Relaxed surfaces of Te4BiSb (P3m1)

Miller indices refer to the conventional cell with roughly a = 4.3 Å, c = 39.2 Å. A slab's termination, or an adsorbate's site, needn't be the most stable one. Unless it was free, the lattice is the bulk crystal's, which may come from another functional.

A (0001) slab (3 Bi, 3 Sb and 12 Te atoms), relaxed in r2SCAN with the first 12 atoms held:
18
Lattice="4.3372 0 0 -2.1686 3.7561 0 0 0 50.2808" pbc="T T F"
Bi 2.169 1.252 12.971
Te 0 0 14.724
Te 0 2.504 17.956
Te 0 0 19.718
Te 2.169 1.252 21.481
Te 0 0 24.713
Bi 0 2.504 26.467
Te 2.169 1.252 28.561
Sb 0 0 30.537
Te 0 2.504 32.206
Te 2.169 1.252 35.556
Bi 0 2.504 37.309
Te 2.169 1.252 7.234
Sb 0 0 8.899
Te 0 2.504 10.874
Te 0 0 39.401
Sb 2.169 1.252 41.382
Te 0 2.504 43.048

A (11-20) slab (15 Bi, 15 Sb and 60 Te atoms), relaxed in r2SCAN with the first 18 atoms held:
90
Lattice="7.5122 0 0 0 39.157 0 0 0 23.1343" pbc="T T F"
Te 0 0.002 11.567
Te 5.008 1.765 11.567
Te 0 4.996 11.567
Bi 2.504 6.75 11.567
Te 5.008 8.845 11.567
Sb 0 10.821 11.567
Te 2.504 12.49 11.567
Te 5.008 15.84 11.567
Bi 2.504 17.593 11.567
Te 0 19.687 11.567
Sb 5.008 21.665 11.567
Te 2.504 23.335 11.567
Te 5.008 26.671 11.567
Sb 0 28.341 11.567
Te 2.504 30.316 11.567
Bi 5.008 32.411 11.567
Te 0 34.165 11.567
Te 2.504 37.397 11.567
Te 5.056 1.849 7.139
Te 7.474 5.199 7.072
Te 5.105 16.028 7.075
Te 0.082 33.992 7.087
Bi 2.393 6.813 7.32
Te 4.997 8.864 7.277
Te 2.594 12.488 7.349
Bi 2.655 17.614 7.317
Te 0.038 19.688 7.262
Te 2.418 23.307 7.341
Te 4.951 26.674 7.344
Te 2.571 30.32 7.261
Sb 0.288 10.994 7.43
Sb 4.735 21.819 7.422
Sb 7.268 28.167 7.419
Bi 5.156 32.322 7.352
Te 7.311 0.509 7.541
Te 1.984 36.937 8.534
Bi 6.202 6.758 9.2
Te 1.258 8.854 9.239
Bi 6.367 17.595 9.214
Te 3.771 19.682 9.225
Te 6.316 30.28 9.232
Bi 1.341 32.417 9.205
Te 3.666 5.046 9.334
Sb 3.896 10.706 9.291
Te 1.378 15.876 9.344
Sb 1.108 21.534 9.277
Sb 3.646 28.456 9.29
Te 3.886 34.118 9.343
Te 6.322 12.476 9.431
Te 6.202 23.303 9.426
Te 1.224 26.688 9.436
Te 6.114 37.435 9.374
Te 3.795 39.089 9.388
Te 1.094 1.952 9.535
Te 1.094 1.952 13.599
Te 6.322 12.476 13.704
Te 6.202 23.303 13.708
Te 1.224 26.688 13.698
Te 3.795 39.089 13.747
Te 3.666 5.046 13.801
Sb 3.896 10.706 13.844
Te 1.378 15.876 13.79
Sb 3.646 28.456 13.844
Te 3.886 34.118 13.791
Te 6.114 37.435 13.76
Bi 6.202 6.758 13.934
Te 1.258 8.854 13.895
Bi 6.367 17.595 13.92
Te 3.771 19.682 13.909
Sb 1.108 21.534 13.858
Te 6.316 30.28 13.903
Bi 1.341 32.417 13.929
Te 1.984 36.937 14.6
Te 7.311 0.509 15.593
Sb 0.288 10.994 15.705
Sb 4.735 21.819 15.713
Sb 7.268 28.167 15.715
Bi 2.393 6.813 15.815
Te 2.594 12.488 15.786
Bi 2.655 17.614 15.818
Te 2.418 23.307 15.793
Te 4.951 26.674 15.79
Bi 5.156 32.322 15.782
Te 4.997 8.864 15.858
Te 0.038 19.688 15.872
Te 2.571 30.32 15.873
Te 5.056 1.849 15.996
Te 0.082 33.992 16.047
Te 7.474 5.199 16.062
Te 5.105 16.028 16.059

A (1 1 -2 22) slab (24 Bi, 24 Sb and 96 Te atoms), relaxed in r2SCAN with the first 87 atoms held:
144
Lattice="7.5122 0 0 0 61.7204 0 0 0 30.1276" pbc="T T F"
Te 1.252 32.007 11.602
Te 6.26 48.87 11.638
Sb 0 6.865 11.732
Te 3.756 20.871 11.706
Te 6.26 37.672 11.667
Sb 5.008 23.802 11.859
Bi 5.008 40.678 11.912
Te 0 58.185 12.733
Bi 6.26 60.974 12.713
Bi 6.26 16.19 12.839
Te 5.008 13.402 12.86
Sb 3.756 33.067 12.893
Te 5.008 2.259 12.956
Te 2.504 7.924 13.022
Te 5.008 30.331 12.978
Te 2.504 35.996 13.043
Te 2.504 47.193 13.013
Te 3.756 49.988 13
Te 5.008 52.782 12.987
Sb 3.756 5.189 13.108
Te 0 19.195 13.082
Sb 1.252 22.126 13.235
Te 2.504 24.862 13.15
Bi 1.252 39.002 13.287
Te 0 41.79 13.267
Te 3.756 56.509 14.109
Bi 2.504 59.298 14.089
Te 1.252 11.726 14.236
Bi 2.504 14.514 14.215
Te 1.252 0.583 14.332
Sb 0 31.39 14.268
Te 6.26 6.248 14.398
Te 1.252 28.655 14.353
Te 6.26 34.319 14.419
Te 6.26 45.517 14.389
Te 0 48.312 14.376
Te 1.252 51.106 14.363
Sb 0 3.513 14.484
Te 3.756 17.519 14.458
Te 6.26 23.186 14.526
Sb 5.008 20.45 14.611
Te 3.756 40.114 14.643
Bi 5.008 37.325 14.663
Te 0 54.833 15.485
Bi 6.26 57.622 15.465
Te 5.008 10.049 15.612
Bi 6.26 12.837 15.591
Sb 3.756 29.714 15.644
Te 5.008 26.978 15.729
Te 5.008 49.43 15.738
Te 5.008 60.627 15.708
Te 2.504 4.571 15.774
Te 0 15.842 15.834
Te 2.504 32.643 15.795
Te 2.504 43.841 15.765
Te 3.756 46.635 15.752
Sb 3.756 1.836 15.86
Te 2.504 21.509 15.902
Sb 1.252 18.773 15.987
Bi 1.252 35.649 16.039
Te 0 38.438 16.019
Bi 2.504 55.945 16.841
Te 3.756 53.156 16.861
Te 1.252 8.373 16.988
Bi 2.504 11.161 16.967
Sb 0 28.038 17.02
Te 6.26 2.895 17.15
Te 1.252 25.302 17.105
Te 6.26 42.164 17.141
Te 0 44.959 17.128
Te 1.252 47.753 17.114
Te 1.252 58.95 17.084
Sb 0 0.16 17.235
Te 3.756 14.166 17.21
Te 6.26 30.967 17.171
Te 6.26 19.833 17.278
Sb 5.008 17.097 17.363
Bi 5.008 33.973 17.415
Te 3.756 36.762 17.394
Bi 6.26 54.269 18.216
Bi 6.26 9.485 18.342
Sb 3.756 26.362 18.396
Te 2.504 1.219 18.526
Te 3.756 43.283 18.503
Te 5.008 46.077 18.49
Te 5.008 57.274 18.46
Te 2.504 18.157 18.654
Te 7.218 3.547 7.239
Te 5.157 20.408 7.432
Te 4.855 36.978 7.569
Te 3.445 1.78 8.569
Bi 2.104 4.375 8.58
Te 1.417 18.607 8.731
Te 6.516 51.745 8.772
Bi 2.777 21.191 8.871
Te 1.103 35.444 8.856
Sb 7.138 37.86 8.877
Te 3.907 52.363 9.214
Bi 5.934 3.012 9.846
Bi 6.456 19.87 10.011
Te 7.42 61.605 10.049
Sb 3.494 36.74 10.099
Te 2.838 50.028 10.058
Te 5.073 16.791 10.171
Te 4.832 5.729 10.27
Te 4.999 33.557 10.324
Te 2.446 39.374 10.335
Te 0.085 22.608 10.419
Te 3.733 59.915 11.318
Bi 2.394 0.844 11.352
Te 1.079 4.214 11.413
Te 1.232 15.044 11.458
Bi 2.563 17.724 11.479
Te 7.437 51.433 11.464
Sb 7.4 34.573 11.569
Te 2.266 53.513 13.026
Te 1.647 41.34 17.075
Sb 3.868 60.374 18.556
Te 7.343 12.235 18.717
Sb 1.111 15.606 18.699
Te 2.677 29.012 18.715
Bi 1.361 32.383 18.774
Te 0.023 35.032 18.811
Te 1.308 55.573 19.795
Te 6.268 61.389 19.803
Te 3.6 10.721 19.947
Te 6.236 16.596 19.936
Te 6.435 27.496 19.857
Te 0.938 44.792 20.034
Sb 0.265 58.206 20.029
Te 3.848 33.339 20.079
Sb 4.618 13.338 20.197
Bi 5.334 30.215 20.281
Te 7.357 42.41 20.717
Te 4.751 42.933 21.222
Sb 4.134 57.085 21.257
Te 2.657 59.498 21.272
Te 2.213 14.608 21.438
Sb 0.747 12.19 21.513
Bi 1.651 28.851 21.547
Te 0.31 31.446 21.558
Te 6.414 57.974 22.56
Te 5.969 13.106 22.751
Te 4.049 29.679 22.889

A (10-16) slab (12 Bi, 12 Sb and 48 Te atoms), relaxed in r2SCAN with the first 32 atoms held:
72
Lattice="4.3372 0 0 0 45.1793 0 0 0 26.6179" pbc="T T F"
Te 0 18.119 10.877
Te 0 38.268 10.917
Te 0 13.979 11.383
Te 0 34.218 11.475
Sb 2.169 11.907 11.635
Te 2.169 21.903 11.61
Te 0 9.568 11.734
Te 2.169 32.066 11.681
Bi 2.169 7.128 11.774
Te 2.169 42.228 11.751
Te 0 29.913 11.887
Te 0 4.985 11.985
Te 0 25.863 12.445
Te 0 0.832 12.485
Sb 2.169 18.942 12.795
Bi 2.169 39.164 12.877
Bi 0 23.095 13.741
Sb 0 43.316 13.822
Te 2.169 16.246 14.133
Te 2.169 36.394 14.172
Te 2.169 12.105 14.639
Te 2.169 32.344 14.731
Sb 0 10.033 14.891
Te 0 20.029 14.866
Te 0 30.192 14.937
Bi 0 5.255 15.03
Te 2.169 7.694 14.989
Te 0 40.354 15.007
Te 2.169 28.04 15.142
Te 2.169 3.111 15.241
Te 2.169 23.99 15.701
Te 2.169 44.138 15.74
Te 2.169 40 7.504
Te 2.169 19.857 7.568
Bi 0 26.895 7.636
Sb 0 1.865 7.863
Te 0 24.116 8.234
Te 2.169 16.011 8.391
Te 2.169 36.107 8.423
Te 0 44.357 8.43
Te 2.169 11.515 8.529
Sb 0 14.129 8.51
Te 0 34.12 8.658
Bi 0 9.338 8.787
Te 2.169 31.804 8.781
Te 2.169 7.01 8.861
Sb 0 20.566 9.319
Bi 0 40.769 9.317
Te 2.169 27.779 9.449
Te 2.169 2.735 9.583
Bi 2.169 24.754 10.501
Sb 2.169 44.954 10.64
Sb 0 17.306 15.978
Bi 0 37.506 16.117
Te 0 14.347 17.033
Te 0 34.479 17.172
Bi 2.169 21.488 17.3
Sb 2.169 41.692 17.298
Te 0 10.147 17.706
Te 0 30.453 17.837
Sb 2.169 7.887 17.855
Te 2.169 28.139 17.959
Bi 2.169 3.046 18.215
Te 0 5.793 18.187
Te 2.169 17.903 18.186
Te 0 26.15 18.189
Te 0 1.096 18.449
Te 2.169 38.143 18.384
Sb 2.169 15.215 18.753
Bi 2.169 35.366 18.984
Te 0 22.252 19.115
Te 0 42.389 19.053
